Relaxed surfaces of RbCaPO4 (P21/m)

Miller indices refer to the conventional cell with roughly a = 5.6 Å, b = 5.8 Å, c = 7.5 Å, beta = 106.8°. A slab's termination, or an adsorbate's site, needn't be the most stable one. Unless it was free, the lattice is the bulk crystal's, which may come from another functional.

A (001) slab (4 Ca, 16 O, 4 P and 4 Rb atoms), relaxed in r2SCAN with the first 10 atoms held:
28
Lattice="5.566 0 0 0 5.6443 0 0 0 29.1378" pbc="T T F"
P 4.511 4.233 12.189
O 5.426 3 12.405
O 5.426 5.466 12.405
O 3.288 4.233 13.122
Rb 3.511 1.411 14.083
Rb 1.022 4.233 15.055
O 1.245 1.411 16.016
O 4.673 0.178 16.732
O 4.673 2.644 16.732
P 0.022 1.411 16.949
Rb 3.358 4.233 8.138
O 3.423 1.411 8.885
O 1.309 0.166 9.64
O 1.309 2.656 9.64
P 2.212 1.411 9.833
Ca 5.005 1.411 10.685
O 4.013 4.233 10.725
O 2.735 1.411 11.292
Ca 1.721 4.233 11.328
Ca 2.812 1.411 17.81
O 1.798 4.233 17.845
O 0.52 1.411 18.413
Ca 5.094 4.233 18.453
P 2.321 4.233 19.305
O 3.224 2.988 19.497
O 3.224 5.479 19.497
O 1.109 4.233 20.253
Rb 1.175 1.411 21
